Relaxed structures from a DFT study of CH3NC(CH3)NCH2 adsorbed on Ru/Si-terminated CsCl-type RuSi(110)

They can include metastable forms and reference structures, such as a clean host or a free molecule. Learned potentials proposed many of the starting structures, and made any amorphous part.

A slab (C4H8N2Ru32Si32), relaxed in rev-vdW-DF2 with the first 32 atoms held:
78
Lattice="10.1525 0 0 -3.3842 9.5719 0 0 0 25" pbc="T T F"
Ru 0.846 1.196 6
Si 3.384 1.196 6
Ru 5.922 1.196 6
Si 8.46 1.196 6
Si 0 3.59 6
Ru 2.538 3.59 6
Si 5.076 3.59 6
Ru 7.614 3.59 6
Ru -0.846 5.982 6
Si 1.692 5.982 6
Ru 4.23 5.982 6
Si 6.768 5.982 6
Si -1.692 8.375 6
Ru 0.846 8.375 6
Si 3.384 8.375 6
Ru 5.922 8.375 6
Si 0 0 8.072
Ru 2.538 0 8.072
Si 5.076 0 8.072
Ru 7.614 0 8.072
Ru -0.846 2.393 8.072
Si 1.692 2.393 8.072
Ru 4.23 2.393 8.072
Si 6.768 2.393 8.072
Si -1.692 4.786 8.072
Ru 0.846 4.786 8.072
Si 3.384 4.786 8.072
Ru 5.922 4.786 8.072
Ru -2.538 7.179 8.072
Si 0 7.179 8.072
Ru 2.538 7.179 8.072
Si 5.076 7.179 8.072
Ru 0.817 1.218 10.115
Ru 5.915 1.207 10.073
Ru 2.537 3.588 10.089
Ru 7.653 3.565 10.12
Ru -0.875 5.987 10.108
Ru 4.235 5.983 10.087
Ru 0.848 8.367 10.076
Ru 5.946 8.366 10.117
Si 3.396 1.205 10.167
Si 8.451 1.198 10.2
Si -0.001 3.588 10.212
Si 5.076 3.588 10.177
Si 1.69 5.981 10.171
Si 6.765 5.971 10.195
Si -1.686 8.36 10.204
Si 3.369 8.364 10.163
Ru 2.583 0.024 12.087
Ru 4.236 2.4 12.132
Ru 0.863 4.8 12.121
Ru 5.911 4.775 12.12
Ru 2.532 7.168 12.127
Ru 4.16 9.549 12.089
Si 1.725 2.429 12.218
Si 6.75 2.376 12.232
Si -1.694 4.817 12.25
Ru -2.518 7.197 12.23
Si 0.013 7.193 12.245
Si 5.057 7.153 12.219
Si 10.131 0.024 12.254
Ru 9.278 2.379 12.263
Si 3.386 4.785 12.301
Si 1.678 9.562 12.317
N 6.807 9.398 14.024
C 7.268 8.021 14.259
N -0.665 1.976 14.38
H 6.529 7.435 14.827
H -1.913 8.002 14.776
C -0.266 0.819 14.886
H -0.214 3.922 15.041
H 8.217 3.494 15.093
C -0.92 3.106 15.268
H -0.824 2.847 16.331
C -0.103 0.556 16.357
H 6.932 9.077 16.518
H 0.694 1.184 16.782
H 9.121 0.768 16.905

A slab (C4H8N2Ru32Si32), relaxed in rev-vdW-DF2 with the first 32 atoms held:
78
Lattice="10.1525 0 0 -3.3842 9.5719 0 0 0 25" pbc="T T F"
Ru 0.846 1.196 6
Si 3.384 1.196 6
Ru 5.922 1.196 6
Si 8.46 1.196 6
Si 0 3.59 6
Ru 2.538 3.59 6
Si 5.076 3.59 6
Ru 7.614 3.59 6
Ru -0.846 5.982 6
Si 1.692 5.982 6
Ru 4.23 5.982 6
Si 6.768 5.982 6
Si -1.692 8.375 6
Ru 0.846 8.375 6
Si 3.384 8.375 6
Ru 5.922 8.375 6
Si 0 0 8.072
Ru 2.538 0 8.072
Si 5.076 0 8.072
Ru 7.614 0 8.072
Ru -0.846 2.393 8.072
Si 1.692 2.393 8.072
Ru 4.23 2.393 8.072
Si 6.768 2.393 8.072
Si -1.692 4.786 8.072
Ru 0.846 4.786 8.072
Si 3.384 4.786 8.072
Ru 5.922 4.786 8.072
Ru -2.538 7.179 8.072
Si 0 7.179 8.072
Ru 2.538 7.179 8.072
Si 5.076 7.179 8.072
Ru 0.817 1.219 10.115
Ru 5.915 1.207 10.072
Ru 2.537 3.589 10.089
Ru 7.652 3.565 10.12
Ru -0.875 5.987 10.108
Ru 4.235 5.983 10.087
Ru 0.848 8.366 10.076
Ru 5.946 8.367 10.117
Si 3.396 1.205 10.166
Si 8.451 1.198 10.2
Si -0.001 3.588 10.212
Si 5.076 3.588 10.177
Si 1.69 5.981 10.171
Si 6.765 5.971 10.195
Si -1.686 8.36 10.204
Si 3.369 8.364 10.163
Ru 2.582 0.025 12.087
Ru 4.235 2.399 12.132
Ru 0.862 4.799 12.122
Ru 5.91 4.775 12.12
Ru 2.531 7.167 12.128
Ru 4.159 9.549 12.089
Si 1.723 2.429 12.22
Si 6.749 2.376 12.231
Si -1.695 4.817 12.25
Ru -2.52 7.197 12.231
Si 0.012 7.193 12.246
Si 5.056 7.152 12.217
Si 10.134 0.025 12.255
Ru 9.277 2.378 12.262
Si 3.385 4.783 12.302
Si 1.678 9.561 12.317
N 6.797 9.395 14.024
C 7.26 8.019 14.259
N -0.678 1.972 14.38
H 6.521 7.43 14.824
H -1.923 8.002 14.778
C -0.286 0.813 14.886
H -0.267 3.928 15.033
H 8.174 3.461 15.103
C -0.952 3.096 15.268
H -0.839 2.842 16.331
C -0.144 0.543 16.358
H 6.897 9.066 16.517
H 0.641 1.175 16.8
H 9.069 0.746 16.891

A slab (C4H8N2Ru32Si32), relaxed in rev-vdW-DF2 with the first 32 atoms held:
78
Lattice="10.1525 0 0 -3.3842 9.5719 0 0 0 25" pbc="T T F"
Ru 0.846 1.196 6
Si 3.384 1.196 6
Ru 5.922 1.196 6
Si 8.46 1.196 6
Si 0 3.59 6
Ru 2.538 3.59 6
Si 5.076 3.59 6
Ru 7.614 3.59 6
Ru -0.846 5.982 6
Si 1.692 5.982 6
Ru 4.23 5.982 6
Si 6.768 5.982 6
Si -1.692 8.375 6
Ru 0.846 8.375 6
Si 3.384 8.375 6
Ru 5.922 8.375 6
Si 0 0 8.072
Ru 2.538 0 8.072
Si 5.076 0 8.072
Ru 7.614 0 8.072
Ru -0.846 2.393 8.072
Si 1.692 2.393 8.072
Ru 4.23 2.393 8.072
Si 6.768 2.393 8.072
Si -1.692 4.786 8.072
Ru 0.846 4.786 8.072
Si 3.384 4.786 8.072
Ru 5.922 4.786 8.072
Ru -2.538 7.179 8.072
Si 0 7.179 8.072
Ru 2.538 7.179 8.072
Si 5.076 7.179 8.072
Ru 0.899 1.171 10.104
Ru 5.923 1.19 10.087
Ru 2.557 3.58 10.065
Ru 7.615 3.583 10.058
Ru 4.225 5.988 10.089
Ru 0.823 8.396 10.095
Ru 5.91 8.386 10.064
Si 3.403 1.203 10.2
Si 8.447 1.195 10.16
Si -0.003 3.59 10.166
Si 5.088 3.59 10.159
Ru -0.863 5.997 10.188
Si 1.702 5.98 10.181
Si 6.768 5.998 10.211
Si -1.7 8.378 10.195
Si 3.379 8.376 10.179
Ru 4.268 2.421 12.12
Ru 9.299 2.374 12.093
Ru 0.915 4.717 12.103
Ru 5.934 4.757 12.104
Ru 2.518 7.194 12.131
Ru 7.503 7.313 12.148
Ru 4.22 9.568 12.128
Si 5.092 0.018 12.234
Si 10.121 0.041 12.224
Si 1.717 2.374 12.207
Ru -0.844 9.541 12.22
Si 6.808 2.409 12.32
Si 3.41 4.823 12.305
Si 0.011 7.123 12.286
Si 5.04 7.151 12.263
Si 8.449 4.669 12.463
N -1.18 6.922 13.823
C -1.393 5.518 14.218
N -0.808 9.137 14.332
H 3.522 1.363 14.797
H -0.545 5.102 14.792
H 7.832 5.409 14.803
C -1.088 7.939 14.768
C 2.784 0.683 15.246
H 1.846 1.252 15.371
H 3.159 0.368 16.23
C -1.305 7.563 16.201
H -2.271 7.046 16.299
H -0.527 6.857 16.534
H -1.31 8.43 16.867

A slab (C4H8N2Ru32Si32), relaxed in rev-vdW-DF2 with the first 32 atoms held:
78
Lattice="10.1525 0 0 -3.3842 9.5719 0 0 0 25" pbc="T T F"
Ru 0.846 1.196 6
Si 3.384 1.196 6
Ru 5.922 1.196 6
Si 8.46 1.196 6
Si 0 3.59 6
Ru 2.538 3.59 6
Si 5.076 3.59 6
Ru 7.614 3.59 6
Ru -0.846 5.982 6
Si 1.692 5.982 6
Ru 4.23 5.982 6
Si 6.768 5.982 6
Si -1.692 8.375 6
Ru 0.846 8.375 6
Si 3.384 8.375 6
Ru 5.922 8.375 6
Si 0 0 8.072
Ru 2.538 0 8.072
Si 5.076 0 8.072
Ru 7.614 0 8.072
Ru -0.846 2.393 8.072
Si 1.692 2.393 8.072
Ru 4.23 2.393 8.072
Si 6.768 2.393 8.072
Si -1.692 4.786 8.072
Ru 0.846 4.786 8.072
Si 3.384 4.786 8.072
Ru 5.922 4.786 8.072
Ru -2.538 7.179 8.072
Si 0 7.179 8.072
Ru 2.538 7.179 8.072
Si 5.076 7.179 8.072
Ru 0.817 1.22 10.114
Ru 5.915 1.207 10.072
Ru 2.537 3.589 10.089
Ru 7.652 3.565 10.12
Ru -0.875 5.987 10.108
Ru 4.235 5.983 10.087
Ru 0.848 8.366 10.076
Ru 5.947 8.367 10.118
Si 3.395 1.204 10.166
Si 8.451 1.197 10.2
Si -0.002 3.588 10.212
Si 5.076 3.587 10.177
Si 1.69 5.981 10.171
Si 6.765 5.971 10.196
Si -1.686 8.36 10.205
Si 3.368 8.364 10.164
Ru 2.582 0.025 12.087
Ru 4.234 2.398 12.132
Ru 0.861 4.799 12.121
Ru 5.91 4.774 12.12
Ru 2.531 7.165 12.128
Ru 4.159 9.549 12.089
Si 1.722 2.428 12.223
Si 6.748 2.376 12.23
Si -1.695 4.816 12.249
Ru -2.521 7.195 12.231
Si 0.011 7.193 12.247
Si 5.054 7.151 12.215
Si 10.137 0.025 12.254
Ru 9.276 2.377 12.262
Si 3.384 4.781 12.302
Si 1.677 9.559 12.317
N 6.78 9.389 14.024
C 7.25 8.015 14.258
N -0.687 1.969 14.38
H 6.514 7.422 14.822
H -1.933 8.004 14.78
C 9.845 0.805 14.886
H -0.329 3.942 15.003
H 8.134 3.414 15.141
C -0.973 3.089 15.27
H -0.808 2.849 16.329
C 9.962 0.527 16.358
H 6.82 9.042 16.517
H 0.607 1.134 16.812
H 9.023 0.754 16.882

A slab (C4H8N2Ru32Si32), relaxed in rev-vdW-DF2 with the first 32 atoms held:
78
Lattice="10.1525 0 0 -3.3842 9.5719 0 0 0 25" pbc="T T F"
Ru 0.846 1.196 6
Si 3.384 1.196 6
Ru 5.922 1.196 6
Si 8.46 1.196 6
Si 0 3.59 6
Ru 2.538 3.59 6
Si 5.076 3.59 6
Ru 7.614 3.59 6
Ru -0.846 5.982 6
Si 1.692 5.982 6
Ru 4.23 5.982 6
Si 6.768 5.982 6
Si -1.692 8.375 6
Ru 0.846 8.375 6
Si 3.384 8.375 6
Ru 5.922 8.375 6
Si 0 0 8.072
Ru 2.538 0 8.072
Si 5.076 0 8.072
Ru 7.614 0 8.072
Ru -0.846 2.393 8.072
Si 1.692 2.393 8.072
Ru 4.23 2.393 8.072
Si 6.768 2.393 8.072
Si -1.692 4.786 8.072
Ru 0.846 4.786 8.072
Si 3.384 4.786 8.072
Ru 5.922 4.786 8.072
Ru -2.538 7.179 8.072
Si 0 7.179 8.072
Ru 2.538 7.179 8.072
Si 5.076 7.179 8.072
Ru 0.865 8.395 10.044
Ru 0.821 1.204 10.121
Ru 5.93 1.205 10.096
Ru 2.496 3.623 10.12
Ru 7.634 3.554 10.118
Ru -0.846 5.95 10.059
Ru 4.218 5.982 10.089
Ru 5.929 8.374 10.094
Si 3.389 1.188 10.181
Si 8.444 1.174 10.178
Si 0.001 3.59 10.215
Si 5.069 3.582 10.179
Si 1.678 6.032 10.201
Si 6.757 5.991 10.181
Si -1.663 8.347 10.193
Si 3.386 8.381 10.177
Ru 7.63 0.008 12.128
Ru 4.235 2.387 12.125
Ru 5.885 4.778 12.12
Si 8.378 4.826 12.134
Ru -2.514 7.183 12.132
Ru 2.545 7.211 12.136
Ru -0.81 9.497 12.134
Si 1.749 2.308 12.196
Ru 0.8 4.801 12.213
Si 3.351 4.784 12.248
Si 0.009 0.022 12.29
Si 6.779 2.393 12.293
Ru -0.791 2.459 12.262
Si 5.104 7.182 12.275
Si 1.675 9.555 12.268
Si 0.032 7.131 12.802
N 0.159 4.529 14.18
C -0.375 3.178 14.311
N -0.011 6.79 14.622
H 0.379 2.498 14.737
H 8.847 3.143 14.893
C -0.122 5.506 15.032
H -0.138 8.835 15.001
C -0.219 7.891 15.56
H -1.221 7.86 16.019
C -0.615 5.202 16.417
H 0.547 7.892 16.352
H -1.702 5.382 16.482
H -0.417 4.159 16.681
H -0.129 5.854 17.154
